Relaxed structures: Im-3m Li(110) on Cmcm CaAg(010)

13 cells of Li(110) on 6 of CaAg(010), with [1-15] along [20-1]; the film is strained by +2.9% and −1.8% in the plane and −0.8% along its normal. The learned potential PET-MAD placed the film on the substrate, for up to three pairs of terminations. DFT then relaxed up to 6 Å on each side of the interface, with the rest of the substrate held and the rest of the film rigid, and the same atoms of each slab alone.

The interface (Ag36Ca36Li65), relaxed in r2SCAN+rVV10:
137
Lattice="7.9589 4.6953 0 -7.9589 9.3906 0 0 0 40.32" pbc="T T F"
Ca 0.002 1.175 7.038
Ca -3.978 5.87 7.038
Ca 0.002 5.87 7.038
Ca 3.981 5.87 7.038
Ca -3.978 10.566 7.038
Ca 0.002 10.566 7.038
Ag -1.992 3.523 7.812
Ag 1.988 3.523 7.812
Ag 5.967 3.523 7.812
Ag -5.971 8.218 7.812
Ag -1.992 8.218 7.812
Ag 1.988 8.218 7.812
Ag 1.99 1.174 9.43
Ag -1.99 5.869 9.43
Ag 1.99 5.869 9.43
Ag 5.969 5.869 9.43
Ag -1.99 10.565 9.43
Ag 1.99 10.565 9.43
Ca -0.003 3.521 10.194
Ca 3.976 3.521 10.194
Ca -3.983 8.216 10.194
Ca -0.003 8.216 10.194
Ca 3.976 8.216 10.194
Ca -0.003 12.912 10.194
Ca 1.99 1.174 12.601
Ca -1.99 5.869 12.601
Ca 1.99 5.869 12.601
Ca 5.969 5.869 12.601
Ca -1.99 10.565 12.601
Ca 1.99 10.565 12.601
Ag 0 3.521 13.376
Ag 3.979 3.521 13.376
Ag -3.979 8.217 13.376
Ag 0 8.217 13.376
Ag 3.979 8.217 13.376
Ag 0 12.912 13.376
Ag 0 1.174 15.025
Ag -3.979 5.869 15.025
Ag 0 5.869 15.025
Ag 3.979 5.869 15.025
Ag -3.979 10.565 15.025
Ag 0 10.565 15.025
Ca -1.99 3.522 15.801
Ca 1.99 3.521 15.801
Ca 5.969 3.521 15.801
Ca -5.969 8.217 15.801
Ca -1.99 8.217 15.801
Ca 1.99 8.217 15.801
Ca 0.006 1.169 18.21
Ca -3.969 5.866 18.234
Ca 0 5.868 18.234
Ca 3.955 5.879 18.22
Ca -3.959 10.554 18.224
Ca -0.018 10.568 18.236
Ag -5.987 8.188 18.946
Ag -1.957 3.542 18.96
Ag 2.013 3.527 18.982
Ag 5.919 3.503 18.978
Ag -1.98 8.207 18.962
Ag 1.984 8.239 18.959
Ag 5.942 5.874 20.638
Ag -5.927 10.539 20.67
Ag 1.966 5.89 20.764
Ag 1.96 10.565 20.828
Ag -1.917 5.862 20.865
Ag -2.031 10.56 20.856
Ca -4.004 8.178 21.218
Ca 0.005 8.239 21.245
Ca 4.015 8.239 21.243
Ca 0.028 3.468 21.323
Ca -0.034 12.93 21.267
Ca 3.959 3.539 21.391
Li 1.505 0.929 23.493
Li 6.11 5.94 23.477
Li 2.951 6.122 23.551
Li 0.109 6.259 23.633
Li -3.5 10.208 23.602
Li -2.75 6.849 23.724
Li -6.051 7.25 23.738
Li 2.341 9.249 23.739
Li -0.688 9.881 23.745
Li -2.2 4.147 23.919
Li -1.412 12.531 24.099
Li 0.86 3.621 24.362
Li 3.686 3.457 24.533
Li 4.189 7.515 26.047
Li -4.684 8.634 26.012
Li 1.175 7.903 26.073
Li -1.732 8.279 26.122
Li 0.246 13.741 26.103
Li -4.191 5.725 26.2
Li -0.725 2.425 26.275
Li -1.079 5.379 26.327
Li 0.652 10.831 26.268
Li 2.4 2.01 26.438
Li 5.147 4.768 26.386
Li 2 5.1 26.426
Li -2.447 11.139 26.383
Li 1.312 0.853 28.727
Li 3.761 3.381 28.727
Li 0.7 3.743 28.727
Li -2.361 4.104 28.727
Li 6.21 5.91 28.727
Li 3.148 6.271 28.727
Li 0.087 6.632 28.727
Li -2.974 6.993 28.727
Li -6.035 7.354 28.727
Li 2.536 9.16 28.727
Li -0.525 9.521 28.727
Li -3.586 9.883 28.727
Li -1.137 12.411 28.727
Li 2.543 2.116 31.128
Li -0.519 2.477 31.128
Li 4.992 4.644 31.128
Li 1.93 5.006 31.128
Li -1.131 5.367 31.128
Li -4.192 5.728 31.128
Li 4.379 7.534 31.128
Li 1.318 7.895 31.128
Li -1.743 8.256 31.128
Li -4.804 8.617 31.128
Li 0.706 10.784 31.128
Li -2.355 11.146 31.128
Li 0.094 13.674 31.128
Li 1.308 0.864 33.474
Li 3.757 3.392 33.474
Li 0.696 3.753 33.474
Li -2.365 4.114 33.474
Li 6.206 5.92 33.474
Li 3.145 6.281 33.474
Li 0.084 6.643 33.474
Li -2.977 7.004 33.474
Li -6.038 7.365 33.474
Li 2.533 9.171 33.474
Li -0.528 9.532 33.474
Li -3.59 9.893 33.474
Li -1.141 12.421 33.474

The strained slab of Im-3m Li(110) alone (Li65), relaxed in r2SCAN+rVV10:
65
Lattice="7.9589 4.6953 0 -7.9589 9.3906 0 0 0 23.04" pbc="T T F"
Li 1.308 0.85 6.776
Li 3.757 3.378 6.776
Li 0.696 3.739 6.776
Li -2.365 4.1 6.776
Li 6.206 5.906 6.776
Li 3.145 6.267 6.776
Li 0.083 6.628 6.776
Li -2.978 6.99 6.776
Li -6.039 7.351 6.776
Li 2.532 9.157 6.776
Li -0.529 9.518 6.776
Li -3.59 9.879 6.776
Li -1.141 12.407 6.776
Li 2.541 2.104 9.121
Li -0.52 2.465 9.121
Li 4.99 4.632 9.121
Li 1.929 4.993 9.121
Li -1.132 5.354 9.121
Li -4.194 5.715 9.121
Li 4.378 7.521 9.121
Li 1.317 7.883 9.121
Li -1.745 8.244 9.121
Li -4.806 8.605 9.121
Li 0.704 10.772 9.121
Li -2.357 11.133 9.121
Li 0.092 13.661 9.121
Li 1.312 0.838 11.517
Li 3.761 3.366 11.517
Li 0.7 3.727 11.517
Li -2.361 4.088 11.517
Li 6.21 5.894 11.517
Li 3.149 6.255 11.517
Li 0.088 6.616 11.517
Li -2.973 6.978 11.517
Li -6.034 7.339 11.517
Li 2.537 9.145 11.517
Li -0.524 9.506 11.517
Li -3.586 9.867 11.517
Li -1.137 12.395 11.517
Li 2.543 2.1 13.917
Li -0.518 2.462 13.917
Li 4.992 4.629 13.917
Li 1.931 4.99 13.917
Li -1.13 5.351 13.917
Li -4.192 5.712 13.917
Li 4.38 7.518 13.917
Li 1.319 7.879 13.917
Li -1.743 8.241 13.917
Li -4.804 8.602 13.917
Li 0.706 10.769 13.917
Li -2.355 11.13 13.917
Li 0.094 13.658 13.917
Li 1.309 0.848 16.264
Li 3.757 3.376 16.264
Li 0.696 3.737 16.264
Li -2.365 4.099 16.264
Li 6.206 5.904 16.264
Li 3.145 6.266 16.264
Li 0.084 6.627 16.264
Li -2.977 6.988 16.264
Li -6.038 7.349 16.264
Li 2.533 9.155 16.264
Li -0.528 9.516 16.264
Li -3.589 9.877 16.264
Li -1.14 12.406 16.264
